Relaxed structures: amorphous Bi68Pb32 oxide

A learned potential made each cell by melting and quenching, and DFT then relaxed it at 0 K.

A cell of the glass, with its volume free (Bi30O59Pb14), relaxed in r2SCAN+rVV10:
103
Lattice="12.6865 0 0 0 12.6865 0 0 0 12.6865" pbc="T T T"
O 8.559 8.643 0.116
Pb 9.959 12.36 0.207
Bi 10.639 8.836 0.531
O 1.988 4.528 0.633
Bi 2.298 6.987 0.673
Bi 6.528 0.473 0.848
O 5.133 2.56 0.909
O 0.199 7.09 0.925
Bi 4.404 9.952 0.861
O 7.584 3.965 1.318
O 2.478 9.054 1.259
O 8.531 0.965 1.402
O 6.74 11.028 1.412
O 1.092 12.221 1.424
Bi 2.885 0.808 1.607
O 1.108 2.269 1.808
O 10.236 7.233 1.902
O 9.824 10.341 2.22
O 3.783 11.392 2.262
Pb 9.485 3.016 2.429
Pb 12.132 0.774 2.506
O 5.267 8.778 2.535
Bi 7.494 9.361 2.53
O 5.522 5.526 2.612
Bi 7.596 5.992 2.602
Bi 1.787 4.265 2.707
O 2.548 6.402 2.666
O 5.888 0.884 2.897
Bi 12.061 6.848 2.859
Bi 5.615 3.159 3.111
Pb 1.518 10.379 3.128
O 3.487 3.167 3.249
O 12.283 8.831 3.333
O 2.648 0.441 3.774
O 8.469 4.541 3.905
Pb 4.621 7.157 3.944
Bi 7.971 12.639 4.097
O 9.103 1.853 4.217
Bi 10.536 10.117 4.202
O 12.06 11.683 4.169
Bi 4.424 11.867 4.335
O 0.112 1.627 4.438
O 7.055 7.112 4.403
O 7.769 10.291 4.399
Bi 2.154 2.039 5.221
O 2.933 10.64 5.226
O 9.669 11.911 5.39
O 6.038 2.923 5.53
Pb 8.885 7.21 5.616
Pb 8.273 3.31 5.823
Bi 11.706 0.331 5.914
O 3.907 0.81 5.92
O 6.965 0.138 6.073
O 1.171 1.073 6.891
O 8.417 5.498 6.938
Pb 12.633 9.123 6.943
Bi 5.565 1.445 6.98
Bi 8.366 10.881 7.058
O 12.603 11.329 7.067
Pb 0.704 5.576 7.2
Bi 2.359 11.56 7.218
O 8.046 8.136 7.494
O 10.294 9.929 7.666
O 12.423 3.613 7.792
O 2.079 9.416 7.801
O 4.527 11.705 8.017
O 2.662 3.344 8.076
Pb 5.303 9.618 8.212
O 9.291 12.452 8.269
O 11.586 6.15 8.514
Bi 7.198 6.447 8.455
Bi 10.335 4.321 8.553
Bi 1.009 2.25 8.797
O 1.872 6.381 8.94
O 7.083 10.789 9.032
Bi 10.177 8.264 9.167
O 12.284 9.005 9.234
Pb 11.174 11.453 9.184
Bi 7.899 0.796 9.578
O 9.489 2.201 9.727
Pb 3.215 4.754 9.687
O 8.683 5.529 9.745
O 2.185 12.029 9.735
Pb 1.89 8.658 9.795
O 4.41 9.914 10.243
O 7.543 7.879 10.285
Bi 4.242 12.008 10.251
O 1.343 3.946 10.503
O 9.714 9.976 10.48
O 11.148 4.201 10.559
Pb 12.527 6.024 10.687
Bi 7.64 10.097 11.037
O 8.294 12.356 11.319
O 10.496 7.269 11.437
O 7.244 2.356 11.468
Bi 9.607 3.049 11.657
Bi 8.51 6.652 11.739
O 1.69 1.377 11.814
Bi 1.2 12.012 11.776
O 10.986 1.566 12.246
O 3.22 11.708 12.287
Bi 0.55 3.069 12.39
Bi 6.174 3.874 12.411

A cell of the glass, with its volume free (Bi30O59Pb14), relaxed in r2SCAN+rVV10:
103
Lattice="12.6627 0 0 0 12.6627 0 0 0 12.6627" pbc="T T T"
O 11.413 1.933 0.393
O 6.957 3.939 0.445
O 1.219 4.323 0.511
Bi 6.841 6.213 0.471
O 4.745 9.538 0.628
O 2.623 11.771 0.618
Pb 5.201 2.769 1.1
Pb 2.578 9.41 1.055
O 2.688 6.967 1.244
O 8.921 6.478 1.281
O 7.062 11.146 1.317
O 4.2 4.856 1.474
O 11.088 4.814 1.726
O 10.225 11.614 1.673
Bi 0.42 5.816 1.786
Bi 8.641 0.001 2.493
Bi 5.732 9.831 2.54
Pb 2.655 12.638 2.709
Bi 11.537 2.601 2.785
Bi 3.982 6.555 2.843
O 4.766 11.629 2.916
O 10.994 7.588 3.009
Bi 9.809 5.784 3.134
O 3.558 8.982 3.107
Bi 12.62 9.201 3.148
Bi 9.297 9.27 3.122
O 0.446 4.064 3.221
O 1.338 10.936 3.665
O 8.232 11.133 3.881
O 2.475 5.641 3.989
O 10.01 0.933 4.051
O 10.309 3.718 4.18
O 10.997 10.057 4.226
Bi 2.067 3.343 4.269
O 0.347 1.758 4.396
O 0.798 8.336 4.829
O 8.737 8.239 4.852
Bi 12.084 12.432 4.972
Bi 5.546 12.473 5.046
Bi 8.516 2.384 5.061
Pb 2.794 9.926 5.098
O 3.407 12.216 5.176
O 11.941 5.772 5.329
O 5.938 10.495 5.75
Bi 1.25 6.432 5.884
O 7.915 0.509 6.064
Bi 11.737 3.727 6.145
O 1.409 4.088 6.117
Bi 10.685 7.779 6.069
Bi 8.891 11.249 6.184
O 6.341 2.601 6.251
Pb 7.092 7.028 6.376
O 10.751 12.252 6.717
O 0.801 12.541 6.652
Pb 2.798 0.994 6.833
O 9.492 3.058 6.769
Pb 5.015 4.181 6.966
O 9.184 6.674 7.186
O 5.15 0.05 7.283
O 12.592 7.402 7.528
O 10.291 9.257 7.767
O 6.699 5.235 7.914
O 7.083 8.62 7.913
Bi 5.868 10.449 7.904
Bi 6.712 1.374 7.986
O 11.629 4.631 8.106
O 7.684 11.454 8.119
Pb 12.434 9.974 8.275
Pb 12.469 0.913 8.374
Pb 9.248 4.608 8.489
O 4.967 2.692 8.712
O 2.026 0.613 8.985
Bi 9.01 8.245 9.192
Bi 12.519 6.267 9.302
O 11.746 11.827 9.627
Bi 9.56 12.184 9.564
O 10.515 6.534 9.809
Bi 3.237 2.362 10.128
O 12.602 8.559 10.051
O 7.867 2.754 10.189
Pb 6.299 4.516 10.22
O 9.414 10.212 10.257
O 4.007 0.52 10.901
O 6.709 10.98 11.133
Pb 5.237 8.691 11.194
Bi 2.086 12.244 11.188
O 7.983 5.861 11.35
O 9.451 0.197 11.605
O 1.479 1.533 11.617
Pb 12.605 3.157 11.725
O 5.061 6.486 11.739
O 4.21 3.376 11.849
O 10.005 8.167 11.965
Bi 12.009 8.816 12.024
Bi 8.434 2.362 12.139
Bi 10.064 6.003 12.092
O 7.14 8.373 12.159
Bi 3.199 5.36 12.303
Bi 8.391 10.102 12.273
O 12.425 6.816 12.45
Bi 5.57 12.092 12.543
O 6.75 1.2 12.642
Pb 11.433 12.452 12.619

A cell of the glass, with its volume free (Bi30O59Pb14), relaxed in r2SCAN+rVV10:
103
Lattice="12.8841 0 0 0 12.8841 0 0 0 12.8841" pbc="T T T"
O 10.219 5.327 0.238
O 0.59 7.594 0.344
O 10.428 8.676 0.392
O 12.361 10.721 0.614
Bi 12.46 12.881 0.631
O 2.33 10.086 0.654
O 12.075 3.146 0.876
O 3.424 3.781 1.001
O 8.054 6.964 1.217
O 3.816 12.702 1.173
O 3.283 7.311 1.318
Pb 9.95 10.652 1.535
Bi 5.985 6.655 1.788
Bi 10.353 3.526 1.991
Bi 2.127 5.458 2.017
Pb 1.893 1.831 2.111
Bi 0.579 9.946 2.312
Bi 9.941 7.253 2.525
O 1.415 11.86 2.783
O 6.627 4.959 2.984
O 4.055 5.627 2.981
O 9.25 9.275 3.111
O 11.598 10.888 3.136
Bi 3.522 11.858 3.135
O 10.253 1.633 3.199
Bi 4.615 3.602 3.267
O 11.151 4.914 3.358
O 2.341 3.609 3.452
O 3.471 0.997 3.735
O 0.328 1.591 3.76
O 11.728 8.05 3.835
Bi 3.371 8.019 3.851
O 1.661 6.647 3.953
Pb 8.013 1.268 4.156
O 8.805 6.85 4.328
Bi 11.529 0.46 4.391
Bi 8.152 4.896 4.467
Bi 7.181 10.905 4.583
Pb 12.425 6.238 4.794
Pb 10.63 9.736 4.823
O 8.925 12.262 4.804
O 5.135 9.562 4.937
O 6.011 12.623 4.91
Pb 0.854 3.045 5.305
O 2.358 9.315 5.284
O 4.557 3.751 5.418
O 4.401 6.951 5.421
Bi 6.457 7.799 5.711
Bi 4.315 1.006 5.834
O 3.214 12.018 5.881
O 8.733 2.245 6.033
O 11.722 1.791 6.087
O 7.051 5.531 6.125
Bi 3.297 5.362 6.284
O 7.612 9.89 6.434
O 2.192 1.696 6.544
Bi 3.806 10.112 6.637
Bi 10.343 3.422 6.671
Bi 0.917 12.314 6.842
Pb 0.873 8.439 6.981
Pb 6.345 3.607 7.306
Bi 9.313 0.285 7.724
O 2.652 7.326 7.685
O 5.912 8.004 7.748
O 1.7 10.41 7.687
O 7.218 0.562 7.9
O 4.562 5.12 7.974
O 10.415 6.898 7.991
O 8.664 4.282 8.094
O 12.042 11.551 8.078
O 4.433 1.162 8.385
O 10.362 2.349 8.445
Bi 8.378 6.556 8.438
Bi 10.48 9.548 8.483
Pb 6.974 10.027 8.602
O 1.473 0.103 8.747
Pb 2.454 2.064 8.741
O 8.949 11.251 8.868
Pb 4.336 7.028 9.074
O 12.578 8.6 9.128
Pb 12.176 6.369 9.151
O 8.593 8.629 9.376
Bi 6.109 0.878 9.614
Pb 0.537 10.948 9.717
O 6.659 2.873 9.786
O 9.528 0.679 9.942
Pb 11.79 1.528 10.101
Bi 8.87 3.446 10.06
O 8.49 5.593 10.402
O 10.909 10.349 10.473
O 11.266 3.681 10.743
Bi 9.42 11.758 11.023
O 11.272 6.873 11.156
O 2.643 5.785 11.803
O 11.076 0.035 11.949
Bi 12.107 8.787 11.947
Bi 4.203 4.426 12.059
Bi 9.116 6.926 12.106
O 1.216 0 12.218
Bi 12.131 4.822 12.287
Bi 2.506 7.907 12.411
Bi 2.975 11.733 12.433
O 5.71 5.639 12.88

A cell of the glass, with its volume free (Bi30O59Pb14), relaxed in r2SCAN+rVV10:
103
Lattice="12.9141 0 0 0 12.9141 0 0 0 12.9141" pbc="T T T"
Bi 11.675 7.916 0.06
O 7.843 10.282 0.053
O 11.19 10.054 0.309
Bi 2.649 7.88 0.54
O 0.656 9.049 0.584
O 5.207 9.531 0.682
O 8.616 3.165 0.833
O 11.235 4.792 0.766
O 4.709 6.854 1.155
Pb 6.134 11.512 1.19
O 7.285 7.781 1.538
O 1.913 6.254 1.716
O 11.164 7.635 2.144
Pb 10.536 2.689 2.151
Bi 4.268 5.137 2.222
Bi 8.894 9.167 2.201
Pb 8.179 5.799 2.299
O 2.975 8.741 2.446
Bi 5.166 8.731 2.667
Pb 11.941 5.644 2.899
O 7.278 10.409 2.889
O 4.607 10.978 2.868
O 6.286 4.801 2.963
Bi 6.759 2.315 3.432
O 10.173 4.442 3.543
O 8.825 1.987 3.66
Bi 11.982 9.196 3.661
Pb 1.977 7.149 3.817
O 8.532 7.587 3.782
O 10.178 10.156 3.949
O 3.972 6.206 4.007
O 6.235 0.324 4.244
O 11.409 1.973 4.481
Bi 10.386 0.032 4.612
Bi 4.402 12.178 4.555
O 11.358 7.457 4.832
Pb 7.669 11.174 4.933
Bi 0.622 2.965 5.342
O 6.672 3.174 5.348
Bi 9.74 3.125 5.469
O 1.32 5.226 5.501
Bi 5.884 5.393 5.638
Bi 0.884 11.676 5.626
O 0.095 9.488 5.749
O 5.53 10.767 5.69
Bi 9.233 7.485 5.799
O 1.047 0.945 6.071
O 11.636 12.171 6.116
O 9.487 1.047 6.228
O 8.173 9.221 6.232
O 4.272 4.277 6.505
Pb 3.992 9.17 6.45
Pb 4.914 2.05 6.646
O 11.871 3.447 6.584
O 2.896 11.584 6.578
Bi 12.684 7.622 6.684
O 5.311 7.327 6.909
Bi 2.423 5.212 7.245
O 1.787 3.204 7.324
O 10.8 8.255 7.408
O 6.884 5.201 7.576
Bi 12.382 0.879 7.771
O 0.533 11.704 7.785
Pb 7.752 10.449 8.098
O 9.406 3.067 8.338
O 6.303 2.12 8.443
Pb 8.787 0.843 8.492
Bi 11.295 4.392 8.495
Bi 11.598 10.36 8.49
O 3.668 1.113 8.645
O 0.267 8.816 8.562
O 3.552 9.559 8.624
Bi 2.565 12.01 8.669
Bi 6.103 6.893 8.837
O 0.511 5.423 8.959
O 6.438 9.031 9.082
Pb 7.604 3.932 9.287
O 8.219 6.667 9.326
O 10.923 0.127 9.436
O 1.005 0.715 9.409
Pb 2.127 2.562 9.448
O 9.465 9.683 9.369
O 5.723 12.011 9.395
O 12.256 2.873 9.565
Bi 10.002 7.616 9.793
Bi 1.869 8.281 9.811
Bi 5.478 1.038 10.092
Pb 4.93 10.145 10.315
O 7.626 1.335 10.704
O 11.885 10.207 10.668
O 11.15 5.341 10.782
O 1.873 10.038 10.945
Bi 11.688 1.219 11.1
Bi 0.323 5.109 11.058
O 0.724 7.142 11.417
O 10.031 2.557 11.59
Bi 9.668 10.592 11.702
O 9.565 8.244 11.86
Bi 9.647 4.59 12.331
Bi 0.3 10.761 12.263
O 10.294 12.893 12.312
Pb 6.796 8.294 12.421
Bi 8.532 1.219 12.619

A cell of the glass, with its volume free (Bi28O56Pb14), relaxed in r2SCAN+rVV10:
98
Lattice="12.4066 0 0 0 12.4066 0 0 0 12.4066" pbc="T T T"
O 1.66 3.807 0.148
O 11.194 4.199 0.088
Pb 9.944 11.487 0.241
Bi 0.253 2.347 0.516
O 3.583 11.419 0.609
Bi 7.324 3.601 0.662
Bi 3.676 4.777 0.837
Bi 1.481 11.34 0.847
O 5.49 6.085 0.971
Bi 3.181 8.255 0.98
Pb 4.163 1.22 1.069
O 9.175 2.703 1.188
O 1.849 1.049 1.353
Bi 12.085 8.663 1.391
Bi 6.791 10.152 1.396
O 8.231 5.293 1.517
O 2.275 6.245 1.481
O 11.637 6.585 1.48
O 6.475 12.384 1.719
Bi 10.297 4.465 1.993
O 7.451 8.079 2.234
O 1.89 9.615 2.217
O 12.176 2.929 2.477
O 8.477 10.517 2.699
O 6.727 2.77 2.774
Bi 6.413 6.34 2.833
O 3.854 4.452 2.972
Bi 7.805 0.916 3.061
O 4.005 1.381 3.218
O 4.771 7.739 3.48
Bi 9.299 8.663 3.45
Bi 0.583 1.429 3.94
Pb 1.801 4.981 3.871
Pb 4.431 11.937 4.231
Pb 5.025 3.038 4.256
Pb 6.157 9.27 4.633
O 6.488 0.454 4.68
O 1.868 2.884 4.692
O 7.977 7.907 4.991
Pb 3.144 7.968 5.004
O 11.268 1.704 5.191
O 10.176 9.614 5.245
O 2.931 5.885 5.66
O 1.255 0.471 6.047
O 10.789 4.936 5.975
Pb 8.605 5.668 6.106
O 4.018 0.519 6.19
Pb 11.428 11.894 6.225
O 5.021 8.261 6.328
Pb 11.965 6.755 6.38
O 5.826 10.804 6.588
Bi 2.604 2.146 6.781
Bi 8.998 9.252 6.931
O 8.701 11.948 6.87
Bi 6.623 0.285 6.963
Bi 10.803 2.915 6.994
Bi 2.52 11.318 7.073
O 9.882 7.272 7.181
Pb 4.501 5.507 7.325
O 0.483 3.214 7.495
O 4.521 3.122 8.038
O 11.23 0.78 8.093
Bi 5.592 9.244 8.149
O 8.248 5.35 8.301
O 0.627 11.052 8.353
O 2.593 0.522 8.512
O 12.311 6.288 8.525
O 10.315 9.944 8.524
O 3.673 10.055 8.628
O 8.914 2.031 8.946
O 2.773 5.343 8.874
Bi 7.21 3.514 9.05
O 4.684 7.329 8.97
Bi 9.317 12.173 8.984
Bi 0.69 4.466 9.217
O 6.912 11.754 9.156
O 10.831 4.096 9.32
Bi 0.528 0.435 9.512
Pb 9.944 6.21 9.463
Bi 2.773 7.442 9.841
Bi 11.91 9.696 10.013
Bi 4.138 3.222 10.064
O 5.643 4.702 10.291
O 5.917 2.017 10.435
Bi 3.704 11.077 10.641
O 11.319 11.663 10.596
Bi 9.97 2.654 10.814
O 8.32 3.954 10.931
O 1.608 11.25 10.957
Bi 6.694 0.065 11.148
Pb 5.876 6.779 11.094
O 3.86 9.082 11.223
O 8.663 0.733 11.388
O 3.619 6.469 11.518
O 10.969 9.404 12.085
O 7.973 10.539 12.111
Pb 0.497 5.863 12.21
O 1.231 8.371 12.348

A cell of the glass, with its volume free (Bi30O59Pb14), relaxed in r2SCAN+rVV10:
103
Lattice="12.9232 0 0 0 12.9232 0 0 0 12.9232" pbc="T T T"
O 1.474 6.619 0
O 0.318 3.946 0.177
O 10.372 8.228 0.26
Bi 1.675 11.631 0.313
Bi 6.14 9.622 0.435
Bi 12.227 6.61 0.482
O 7.263 7.387 0.564
O 3.409 4.686 0.804
O 5.926 3.182 0.951
Bi 2.7 8.381 0.988
Bi 5.272 5.8 1.089
O 6.217 11.776 1.195
O 0.294 0.814 1.346
Bi 11.372 9.969 1.325
O 8.617 3.739 1.382
O 12.789 8.361 1.547
O 3.591 12.542 1.566
Bi 3.881 2.677 1.774
Bi 7.34 2.004 1.968
O 9.355 9.783 2.104
O 11.096 2.931 2.168
O 4.123 9.771 2.293
Pb 11.165 0.73 2.407
O 12.245 5.678 2.378
Bi 8.39 7.75 2.427
Bi 0.157 3.678 2.451
O 3.799 7.112 2.53
O 6.791 9.181 2.609
O 5.324 1.257 2.936
Bi 4.978 11.836 3.042
O 4.573 4.103 3.273
Bi 1.553 0.304 3.382
O 2.402 2.204 3.459
Pb 9.687 4.219 3.477
O 6.566 6.691 3.524
O 11.369 10.542 3.634
Pb 2.679 5.455 3.689
O 7.541 3.067 3.848
Bi 5.075 8.325 3.787
Bi 9.28 10.754 4.092
O 12.669 1.167 4.187
O 12.511 4.301 4.675
O 8.894 8.716 4.676
O 3.341 12.792 4.71
Pb 6.05 4.889 4.787
Bi 12.183 6.469 4.876
Bi 4.412 1.67 5.039
O 10.078 2.559 5.01
O 4.087 6.386 5.207
O 1.326 6.754 5.28
Bi 8.168 1.459 5.404
O 6.089 0.394 5.522
Pb 12.485 10.74 5.54
Pb 12.061 2.505 5.889
O 12.027 8.673 6.073
O 10.382 11.317 6.066
Bi 7.749 8.404 6.421
O 7.546 10.483 6.646
O 7.449 2.929 6.744
Bi 2.767 7.249 6.766
O 11.621 5.961 6.959
O 4.543 1.712 7.414
O 8.338 0.189 7.476
Pb 5.904 12.713 7.676
O 2.776 5.422 7.774
O 9.3 8.539 7.75
Bi 9.224 11.158 7.833
Bi 11.507 7.871 7.913
Bi 5.838 3.185 8.072
O 0.809 7.268 8.188
Bi 0.687 5.116 8.293
Pb 8.843 1.531 9.278
O 6.627 1.643 9.263
O 1.333 10.184 9.4
O 4.37 9.199 9.76
Pb 6.573 9.948 9.959
Pb 12.299 11.118 9.989
Bi 3.209 10.949 10.209
O 6.605 7.656 10.322
O 8.754 12.484 10.25
O 0.519 5.477 10.357
Pb 1.187 8.106 10.42
Pb 4.459 7.027 10.533
O 12.028 8.959 10.69
O 8.159 4.179 11.153
Bi 9.858 9.023 11.309
Pb 6.222 3.102 11.528
O 5.239 11.188 11.533
Bi 7.805 6.388 11.589
O 0.227 12.08 11.743
O 5.906 5.476 11.871
Bi 1.899 4.735 11.998
O 7.835 10.01 11.991
O 10.534 10.884 11.985
O 2.865 12.812 11.957
Pb 12.712 1.381 12.123
O 2.545 9.983 12.079
O 7.977 1.751 12.324
Bi 8.902 12.356 12.324
Bi 9.613 3.129 12.529
Bi 4.914 0.004 12.698
O 10.561 0.956 12.743
O 4.347 7.561 12.811
